Relaxed surfaces of HfNbC2 (R-3m)

Miller indices refer to the conventional cell with roughly a = 3.2 Å, c = 15.8 Å. A slab's termination, or an adsorbate's site, needn't be the most stable one. Unless it was free, the lattice is the bulk crystal's, which may come from another functional.

A (10-14) slab with N added as an adsorbate (C16Hf8NNb8), relaxed in r2SCAN with the first 16 atoms held:
33
Lattice="6.4351 0 0 0 6.4481 0 0 0 21.875" pbc="T T F"
C 0 3.299 6.25
C 3.218 3.299 6.25
Hf 1.609 1.634 6.33
Hf 4.826 1.634 6.33
C 0 6.432 6.265
C 3.218 6.432 6.265
Nb 1.609 4.871 6.431
Nb 4.826 4.871 6.431
C 1.609 1.609 8.513
C 4.826 1.609 8.513
C 1.609 4.872 8.487
C 4.826 4.872 8.487
Nb 0 0.049 8.599
Nb 3.218 0.049 8.599
Hf 0 3.213 8.585
Hf 3.218 3.213 8.585
Nb 1.609 1.581 10.81
Nb 4.826 1.588 10.758
Hf 1.609 4.871 10.778
Hf 4.826 4.878 10.782
C 3.225 0.022 10.853
C 6.428 0.022 10.853
C 0.002 3.213 10.865
C 3.215 3.213 10.865
Nb 3.26 3.165 12.915
Nb 6.393 3.166 12.915
C 1.609 1.721 13.033
Hf 3.249 0.008 13.087
Hf 6.404 0.008 13.087
C 4.826 1.645 13.127
C 4.826 4.78 13.125
C 1.609 4.73 13.338
N 1.609 5.677 14.272

A (10-14) slab with N added as an adsorbate (C16Hf8NNb8), relaxed in r2SCAN with the first 16 atoms held:
33
Lattice="6.4351 0 0 0 6.4481 0 0 0 21.875" pbc="T T F"
C 0 3.299 6.25
C 3.218 3.299 6.25
Hf 1.609 1.634 6.33
Hf 4.826 1.634 6.33
C 0 6.432 6.265
C 3.218 6.432 6.265
Nb 1.609 4.871 6.431
Nb 4.826 4.871 6.431
C 1.609 1.609 8.513
C 4.826 1.609 8.513
C 1.609 4.872 8.487
C 4.826 4.872 8.487
Nb 0 0.049 8.599
Nb 3.218 0.049 8.599
Hf 0 3.213 8.585
Hf 3.218 3.213 8.585
C 3.211 0.018 10.843
Nb 1.586 1.592 10.77
Nb 4.84 1.596 10.761
Hf 1.599 4.856 10.798
Hf 4.842 4.86 10.8
C 0.006 0.031 10.856
C 0.008 3.194 10.871
C 3.218 3.21 10.868
Nb 3.294 3.189 12.916
Hf 3.255 0.041 13.007
Nb 0.003 3.171 13.003
Hf 6.433 0.031 13.085
C 1.608 1.646 13.109
C 4.847 1.652 13.126
C 4.739 4.775 13.073
C 1.663 4.796 13.248
N 0.731 4.751 14.214

A (10-14) slab with N added as an adsorbate (C16Hf8NNb8), relaxed in r2SCAN with the first 16 atoms held:
33
Lattice="6.4351 0 0 0 6.4481 0 0 0 21.875" pbc="T T F"
C 0 3.299 6.25
C 3.218 3.299 6.25
Hf 1.609 1.634 6.33
Hf 4.826 1.634 6.33
C 0 6.432 6.265
C 3.218 6.432 6.265
Nb 1.609 4.871 6.431
Nb 4.826 4.871 6.431
C 1.609 1.609 8.513
C 4.826 1.609 8.513
C 1.609 4.872 8.487
C 4.826 4.872 8.487
Nb 0 0.049 8.599
Nb 3.218 0.049 8.599
Hf 0 3.213 8.585
Hf 3.218 3.213 8.585
Nb 1.609 1.583 10.731
Nb 4.827 1.581 10.795
Hf 1.609 4.87 10.808
Hf 4.827 4.869 10.771
C 3.222 0.033 10.865
C 6.431 0.033 10.864
C 0.004 3.203 10.874
C 3.214 3.203 10.874
Nb 3.24 3.257 12.939
Nb 6.413 3.257 12.939
C 4.827 1.643 13.109
C 1.609 4.704 13.059
Hf 3.245 6.44 13.103
Hf 6.408 6.439 13.103
C 4.827 4.784 13.151
C 1.609 1.738 13.515
N 1.61 0.723 14.343
